Relaxed structures: P6/mmm VB2(10-11) on R-3m RbErS2(10-14)

6 cells of VB2(10-11) on 2 of RbErS2(10-14), with [10-1-2] along [1-210]; the film is strained by +0.8% and −0.6% in the plane and +0.1% along its normal. The learned potential PET-MAD placed the film on the substrate, for up to three pairs of terminations. DFT then relaxed up to 6 Å on each side of the interface, with the rest of the substrate held and the rest of the film rigid, and the same atoms of each slab alone.

The interface (72 B, 14 Er, 14 Rb, 28 S and 36 V atoms), relaxed in r2SCAN+rVV10:
164
Lattice="7.9986 0 0 0 8.9001 0 0 0 44.8" pbc="T T F"
S 2.002 0.622 6.919
S 6.001 0.622 6.919
Rb 0.006 6.866 6.871
Rb 4.005 6.866 6.871
S 2.001 4.267 7.35
S 6 4.267 7.35
Er 0 2.354 7.363
Er 3.999 2.354 7.363
S 0.001 2.446 10.009
S 4 2.446 10.009
Er 1.999 4.362 10.114
Er 5.998 4.362 10.114
Rb 2.002 8.732 10.103
Rb 6.001 8.732 10.103
S 0 6.201 10.324
S 3.999 6.201 10.324
S 2 4.314 12.901
S 5.999 4.314 12.901
Rb 0 1.712 13.13
Rb 3.999 1.712 13.13
Er 0 6.162 13.13
Er 3.999 6.162 13.13
S 2 8.009 13.359
S 5.999 8.009 13.359
S 0 6.111 15.861
S 3.999 6.111 15.861
Rb 2 3.509 16.09
Rb 5.999 3.509 16.09
Er 2 7.959 16.09
Er 5.999 7.959 16.09
S 0 0.907 16.319
S 3.999 0.907 16.319
S 2 7.908 18.822
S 5.999 7.908 18.822
Er 0 0.856 19.051
Er 3.999 0.856 19.051
Rb 0 5.306 19.051
Rb 3.999 5.306 19.051
S 2 2.704 19.28
S 5.999 2.704 19.28
S 7.975 0.804 21.745
S 4.006 0.806 21.752
Er 1.98 2.651 22.036
Er 5.993 2.666 22.01
Rb 5.978 7.058 21.997
Rb 1.983 7.095 22.054
S 0 4.491 22.33
S 3.966 4.492 22.333
S 1.967 2.466 24.715
S 5.997 2.487 24.785
Rb 3.92 8.818 24.811
Rb 7.903 8.766 24.76
Er 4.023 4.199 25.093
Er 7.898 4.32 25.142
S 5.934 6.156 25.112
S 1.804 6.171 25.77
B 0.503 6.163 27.338
B 0.541 0.218 27.518
B 4.515 1.698 27.486
B 0.518 3.194 27.479
B 4.513 4.677 27.531
B 4.528 7.638 27.523
V 6.174 6.164 27.707
V 2.176 1.72 27.806
V 6.165 3.139 27.807
B 3.889 0.219 27.88
V 6.163 0.236 27.902
B 7.895 1.698 27.888
B 3.884 3.185 27.884
V 2.194 4.709 27.852
B 7.893 4.68 27.907
V 2.199 7.618 27.858
B 7.892 7.641 27.91
B 3.933 6.165 28.012
B 2.809 0.232 29.347
B 2.811 3.187 29.348
B 6.801 4.681 29.318
B 6.814 7.627 29.342
B 6.818 1.707 29.361
B 2.808 6.161 29.381
V 0.543 0.215 29.726
V 4.517 1.708 29.723
V 0.53 3.207 29.695
V 4.532 4.671 29.706
V 0.506 6.155 29.724
V 4.528 7.64 29.74
B 6.242 0.219 30.037
B 2.234 1.709 30.022
B 6.238 3.194 30.018
B 2.23 4.673 30.028
B 6.237 6.155 30.017
B 2.232 7.645 30.033
B 5.108 0.226 31.336
B 1.11 1.71 31.33
B 5.107 3.19 31.328
B 1.099 4.674 31.326
B 5.106 6.156 31.326
B 1.103 7.639 31.331
V 2.826 0.228 31.68
V 6.827 1.712 31.673
V 2.824 3.19 31.676
V 6.818 4.673 31.668
V 2.827 6.156 31.669
V 6.822 7.64 31.675
B 0.543 0.224 31.989
B 4.542 1.708 31.989
B 0.543 3.191 31.989
B 4.542 4.674 31.989
B 0.543 6.158 31.989
B 4.542 7.641 31.989
B 7.409 0.225 33.295
B 3.409 1.708 33.295
B 7.409 3.192 33.295
B 3.409 4.675 33.295
B 7.409 6.158 33.295
B 3.409 7.642 33.295
V 5.126 0.224 33.623
V 1.127 1.708 33.623
V 5.126 3.191 33.623
V 1.127 4.674 33.623
V 5.126 6.157 33.623
V 1.127 7.641 33.623
B 2.851 0.225 33.945
B 6.85 1.708 33.945
B 2.851 3.191 33.945
B 6.85 4.675 33.945
B 2.851 6.158 33.945
B 6.85 7.641 33.945
B 1.726 0.225 35.255
B 5.726 1.708 35.255
B 1.726 3.191 35.255
B 5.726 4.675 35.255
B 1.726 6.158 35.255
B 5.726 7.641 35.255
V 7.442 0.225 35.547
V 3.442 1.708 35.547
V 7.442 3.191 35.547
V 3.442 4.675 35.547
V 7.442 6.158 35.547
V 3.442 7.642 35.547
B 5.153 0.225 35.919
B 1.154 1.708 35.919
B 5.153 3.191 35.919
B 1.154 4.675 35.919
B 5.153 6.158 35.919
B 1.154 7.641 35.919
V 1.823 0.224 37.418
B 4.091 0.225 37.411
B 0.092 1.708 37.411
V 5.822 1.707 37.418
V 1.823 3.191 37.418
B 4.091 3.192 37.411
B 0.092 4.675 37.411
V 5.822 4.674 37.418
V 1.823 6.157 37.418
B 4.091 6.158 37.411
B 0.092 7.642 37.411
V 5.822 7.641 37.418
B 7.445 0.224 37.842
B 3.446 1.708 37.842
B 7.445 3.191 37.842
B 3.446 4.674 37.842
B 7.445 6.158 37.842
B 3.446 7.641 37.842

The strained slab of P6/mmm VB2(10-11) alone (72 B and 36 V atoms), relaxed in r2SCAN+rVV10:
108
Lattice="7.9986 0 0 0 8.9001 0 0 0 24" pbc="T T F"
B 0.495 0.239 6.806
B 4.494 1.723 6.806
B 0.495 3.206 6.806
B 4.494 4.689 6.806
B 0.495 6.173 6.806
B 4.494 7.656 6.806
B 3.855 0.239 7.198
V 6.132 0.239 7.213
V 2.133 1.723 7.213
B 7.854 1.723 7.198
B 3.855 3.206 7.198
V 6.132 3.206 7.213
V 2.133 4.689 7.213
B 7.854 4.689 7.198
B 3.855 6.173 7.198
V 6.132 6.173 7.213
V 2.133 7.656 7.213
B 7.854 7.656 7.198
B 2.8 0.239 8.706
B 6.8 1.723 8.706
B 2.8 3.206 8.706
B 6.8 4.689 8.706
B 2.8 6.173 8.706
B 6.8 7.656 8.706
V 0.507 0.239 9.08
V 4.506 1.723 9.08
V 0.507 3.206 9.08
V 4.506 4.689 9.08
V 0.507 6.173 9.08
V 4.506 7.656 9.08
B 6.219 0.239 9.384
B 2.219 1.723 9.384
B 6.219 3.206 9.384
B 2.219 4.689 9.384
B 6.219 6.173 9.384
B 2.219 7.656 9.384
B 5.088 0.239 10.684
B 1.088 1.722 10.684
B 5.088 3.206 10.684
B 1.088 4.689 10.684
B 5.088 6.173 10.684
B 1.088 7.656 10.684
V 2.805 0.239 11.028
V 6.804 1.723 11.028
V 2.805 3.206 11.028
V 6.804 4.689 11.028
V 2.805 6.173 11.028
V 6.804 7.656 11.028
B 0.524 0.239 11.342
B 4.523 1.722 11.342
B 0.524 3.206 11.342
B 4.523 4.689 11.342
B 0.524 6.172 11.342
B 4.523 7.656 11.342
B 7.39 0.24 12.649
B 3.391 1.723 12.649
B 7.39 3.206 12.649
B 3.391 4.69 12.649
B 7.39 6.173 12.649
B 3.391 7.656 12.649
V 5.107 0.239 12.977
V 1.108 1.722 12.977
V 5.107 3.206 12.977
V 1.108 4.689 12.977
V 5.107 6.172 12.977
V 1.108 7.656 12.977
B 2.832 0.239 13.298
B 6.831 1.723 13.298
B 2.832 3.206 13.298
B 6.831 4.689 13.298
B 2.832 6.173 13.298
B 6.831 7.656 13.298
B 1.708 0.239 14.608
B 5.707 1.723 14.608
B 1.708 3.206 14.608
B 5.707 4.689 14.608
B 1.708 6.173 14.608
B 5.707 7.656 14.608
V 7.423 0.239 14.9
V 3.424 1.723 14.9
V 7.423 3.206 14.9
V 3.424 4.69 14.9
V 7.423 6.173 14.9
V 3.424 7.656 14.9
B 5.135 0.239 15.272
B 1.135 1.723 15.272
B 5.135 3.206 15.272
B 1.135 4.689 15.272
B 5.135 6.173 15.272
B 1.135 7.656 15.272
V 1.804 0.239 16.771
B 4.072 0.24 16.764
B 0.073 1.723 16.764
V 5.804 1.722 16.771
V 1.804 3.205 16.771
B 4.072 3.206 16.764
B 0.073 4.69 16.764
V 5.804 4.689 16.771
V 1.804 6.172 16.771
B 4.072 6.173 16.764
B 0.073 7.656 16.764
V 5.804 7.655 16.771
B 7.427 0.239 17.195
B 3.427 1.722 17.195
B 7.427 3.206 17.195
B 3.427 4.689 17.195
B 7.427 6.172 17.195
B 3.427 7.656 17.195
